Relaxed crystal structures

LiInTe2 (P-4m2), relaxed in PBE:
{"group": "P-4m2", "cell": {"a": 4.536, "c": 6.571}, "sites": [["In", "1a", 0, 0, 0], ["Li", "1c", 0.5, 0.5, 0.5], ["Te", "2g", 0, 0.5, 0.2617]]}

Na2Te (Fm-3m), relaxed in HSE06:
{"group": "Fm-3m", "cell": {"a": 7.279}, "sites": [["Te", "4a", 0, 0, 0], ["Na", "8c", 0.25, 0.25, 0.25]]}

YInTe2 (R-3m), relaxed in HSE06:
{"group": "R-3m", "cell": {"a": 4.408, "c": 24.366}, "sites": [["In", "3a", 0, 0, 0], ["Y", "3b", 0, 0, 0.5], ["Te", "6c", 0, 0, 0.2389]]}

LaInTe2 (R-3m), relaxed in HSE06:
{"group": "R-3m", "cell": {"a": 4.621, "c": 24.34}, "sites": [["In", "3a", 0, 0, 0], ["La", "3b", 0, 0, 0.5], ["Te", "6c", 0, 0, 0.242]]}

LaInTe2 (Pmmn), relaxed in HSE06:
{"group": "Pmmn", "origin": 2, "cell": {"a": 4.479, "b": 4.641, "c": 12.035}, "sites": [["La", "2a", 0.25, 0.25, 0.1705], ["In", "2b", 0.25, 0.75, 0.3761], ["Te", "2a", 0.25, 0.25, 0.8956], ["Te", "2b", 0.25, 0.75, 0.6196]]}

LaInTe2 (Amm2), relaxed in HSE06:
{"group": "Amm2", "cell": {"a": 4.674, "b": 4.43, "c": 12.053}, "sites": [["La", "2a", 0, 0, 0.047], ["Te", "2a", 0, 0, 0.7556], ["Te", "2b", 0.5, 0, 0.4813], ["In", "2b", 0.5, 0, 0.2453]]}

YPt2In (P63/mmc), relaxed in HSE06:
{"group": "P6_3/mmc", "cell": {"a": 4.562, "c": 8.955}, "sites": [["In", "2a", 0, 0, 0], ["Y", "2c", "1/3", "2/3", 0.25], ["Pt", "4f", "1/3", "2/3", 0.587]]}

LaInTe2 (I41md), relaxed in HSE06:
{"group": "I4_1md", "cell": {"a": 4.549, "c": 24.114}, "sites": [["La", "4a", 0, 0, 0], ["Te", "4a", 0, 0, 0.8546], ["Te", "4a", 0, 0, 0.4678], ["In", "4a", 0, 0, 0.3502]]}
